Relaxed structures from a DFT study of gaseous ZrFCl2; name: dichlorofluorozirconium

They can include metastable forms and fragments. An ion may have rearranged or come apart. Learned potentials proposed many of the starting structures.

The neutral form of ZrFCl2 (2 Cl, 1 F and 1 Zr atoms, doublet), relaxed in ωB97X-D3(BJ):
4
pbc="F F F"
Zr -0.024 -0.005 -0.096
F -0.473 -0.088 -1.938
Cl 1.675 1.443 0.603
Cl -1.178 -1.35 1.431

The cation of ZrFCl2 (2 Cl, 1 F and 1 Zr atoms, charge +1, singlet), relaxed in ωB97X-D3(BJ):
4
pbc="F F F"
Zr -0.361 0.35 -0.019
F -0.399 -0.096 -1.804
Cl 1.657 1.165 0.556
Cl -0.897 -1.419 1.266

The anion of ZrFCl2 (2 Cl, 1 F and 1 Zr atoms, charge -1, singlet), relaxed in ωB97X-D3(BJ):
4
pbc="F F F"
Zr -0.008 -0.003 -0.044
F -0.419 -0.075 -1.928
Cl 1.742 1.515 0.597
Cl -1.315 -1.438 1.375
